Relaxed structures: I4/mmm Mn2Au(001) on Fm-3m HfN(100)

1 cell of Mn2Au(001) on 1 of HfN(100), with [100] along [011]; the film is strained by −3.5% and −3.5% in the plane and +3.8% along its normal. The learned potential PET-MAD placed the film on the substrate, for up to three pairs of terminations. DFT then relaxed up to 6 Å on each side of the interface, with the rest of the substrate held and the rest of the film rigid, and the same atoms of each slab alone.

The interface (3 Au, 6 Hf, 6 Mn and 6 N atoms), relaxed in r2SCAN+rVV10:
21
Lattice="3.192 0 0 0 3.192 0 0 0 38.4" pbc="T T F"
N 0.007 0 6.704
Hf 1.601 1.596 6.905
N 1.6 1.595 9.043
Hf 0.002 3.191 9.065
N 0 0 11.317
Hf 1.596 1.596 11.317
Hf 3.191 0.001 13.568
N 1.595 1.597 13.558
Hf 1.595 1.598 15.812
N 3.191 0.002 15.888
N 1.595 1.599 18.008
Hf 3.191 0.003 18.199
Mn 1.595 1.6 20.034
Mn 3.191 0.005 21.382
Au 1.595 1.601 22.892
Mn 3.191 0.006 24.373
Mn 1.595 1.602 25.746
Au 3.191 0.006 27.226
Mn 1.595 1.602 28.706
Mn 3.191 0.006 30.133
Au 1.595 1.602 31.613

The strained slab of I4/mmm Mn2Au(001) alone (3 Au and 6 Mn atoms), relaxed in r2SCAN+rVV10:
9
Lattice="3.192 0 0 0 3.192 0 0 0 25.6" pbc="T T F"
Mn 1.595 1.603 6.994
Mn 3.191 0.008 8.377
Au 1.595 1.604 9.895
Mn 3.191 0.008 11.389
Mn 1.595 1.604 12.773
Au 3.191 0.008 14.254
Mn 1.595 1.604 15.734
Mn 3.191 0.008 17.16
Au 1.595 1.604 18.641
